Relaxed structures: Zn0.125Cd0.875Se/Cd0.375Mg0.625Se on Zn0.125Cd0.875Se(001)

Each layer is strained to the substrate's lattice, and an alloy is one quasirandom cell.

Bulk Cd0.375Mg0.625Se, strained in its (001) plane (6 Cd, 10 Mg and 16 Se atoms), relaxed in r2SCAN+rVV10:
32
Lattice="8.5659 0 0 0 8.5659 0 0 0 11.8245" pbc="T T T"
Mg 4.283 0 0.705
Mg 0.001 4.284 0.707
Mg 4.283 4.285 0.708
Cd 0.004 8.554 0.707
Se 2.143 4.34 2.14
Se 6.425 4.34 2.138
Se 2.198 8.507 2.203
Se 6.372 8.507 2.198
Cd 2.155 2.159 3.648
Cd 6.418 2.158 3.644
Mg 2.168 6.399 3.686
Mg 6.399 6.4 3.685
Se -0.001 6.431 5.084
Se 4.285 6.361 5.149
Se 0.002 2.153 5.179
Se 4.287 2.184 5.216
Mg 4.284 4.286 6.673
Cd 8.559 4.323 6.696
Cd 4.289 8.54 6.674
Cd 8.563 8.546 6.685
Se 6.422 0.002 8.248
Se 2.2 4.298 8.175
Se 6.362 4.29 8.187
Se 2.146 8.56 8.236
Mg 2.157 2.167 9.613
Mg 2.165 6.409 9.645
Mg 6.398 6.409 9.644
Mg 6.399 2.168 9.651
Se 0.004 2.192 11.042
Se 0 6.364 11.025
Se 4.271 2.146 11.102
Se 4.282 6.425 11.098

A superlattice of the two layers (29 Cd, 15 Mg, 48 Se and 4 Zn atoms), relaxed in r2SCAN:
96
Lattice="8.5659 0 0 0 8.5659 0 0 0 35.9017" pbc="T T T"
Cd 4.317 0.005 0.749
Cd 4.32 4.296 0.749
Cd 8.532 4.3 0.72
Zn 8.536 0.023 0.751
Se 2.031 0.003 2.119
Se 6.536 0.115 2.234
Se 2.137 4.296 2.219
Se 6.432 4.185 2.333
Cd 2.127 2.12 3.714
Zn 6.445 2.13 3.711
Cd 2.122 6.462 3.717
Cd 6.444 6.46 3.713
Se 4.396 2.132 5.127
Se 8.455 2.143 5.158
Se 4.282 6.43 5.239
Se 0 6.425 5.276
Cd 4.298 0.03 6.753
Cd 8.548 0.035 6.763
Cd 4.3 4.25 6.759
Cd 8.551 4.25 6.772
Se 2.14 0.008 8.293
Se 6.422 -0.001 8.323
Se 2.136 4.28 8.326
Se 6.431 4.283 8.353
Cd 2.109 2.127 9.874
Cd 6.453 2.125 9.883
Cd 2.106 6.446 9.89
Cd 6.449 6.441 9.894
Se 4.28 2.133 11.374
Se 4.285 6.426 11.413
Se 8.564 2.03 11.481
Se 8.551 6.542 11.52
Zn 8.54 0.028 12.936
Cd 4.313 4.258 12.926
Cd 8.541 4.267 12.923
Cd 4.309 0.017 12.95
Se 2.026 0.009 14.323
Se 6.538 0.119 14.421
Se 2.146 4.271 14.421
Se 6.425 4.163 14.515
Cd 2.131 2.11 15.936
Zn 6.442 2.12 15.912
Cd 2.13 6.453 15.896
Cd 6.439 6.451 15.877
Se 4.405 2.113 17.353
Se 8.45 2.173 17.371
Se 4.289 6.44 17.428
Se 8.562 6.37 17.443
Mg 4.312 0.008 18.843
Mg 4.311 4.264 18.805
Cd 8.543 0.006 18.902
Mg 8.544 4.258 18.879
Se 2.163 4.313 20.249
Se 6.408 4.334 20.305
Se 2.216 8.522 20.334
Se 6.351 8.505 20.392
Cd 2.169 2.159 21.807
Cd 6.405 2.161 21.828
Mg 2.167 6.394 21.791
Mg 6.406 6.394 21.847
Se 0.017 6.413 23.227
Se 0.01 2.138 23.337
Se 4.271 6.354 23.291
Se 4.279 2.189 23.403
Mg 4.281 4.303 24.839
Cd 0.006 8.526 24.843
Cd 4.281 8.525 24.833
Cd 0.006 4.309 24.856
Se 2.206 4.283 26.346
Se 6.364 4.283 26.34
Se 2.147 8.556 26.414
Se 6.423 8.555 26.408
Mg 2.164 2.159 27.802
Mg 6.403 2.159 27.803
Mg 2.166 6.397 27.8
Mg 6.401 6.397 27.799
Se 0.002 2.209 29.203
Se 0.002 6.342 29.17
Se 4.281 2.162 29.287
Se 4.282 6.405 29.261
Mg 0.005 4.293 30.713
Cd 0.007 8.546 30.653
Mg 4.276 8.555 30.678
Mg 4.277 4.298 30.753
Se 6.38 8.501 32.14
Se 2.117 4.363 32.182
Se 6.447 4.356 32.158
Se 2.185 8.493 32.164
Cd 2.11 2.133 33.631
Cd 6.452 2.133 33.612
Mg 2.111 6.445 33.721
Mg 6.447 6.445 33.674
Se 4.289 2.153 35.119
Se 4.301 6.429 35.08
Se 8.556 2.039 35.217
Se 8.537 6.558 35.188
